Relaxed crystal structures

LaGaSe2 (R-3m), relaxed in r2SCAN+rVV10:
{"group": "R-3m", "cell": {"a": 4.341, "c": 21.385}, "sites": [["Ga", "3a", 0, 0, 0], ["La", "3b", 0, 0, 0.5], ["Se", "6c", 0, 0, 0.2447]]}
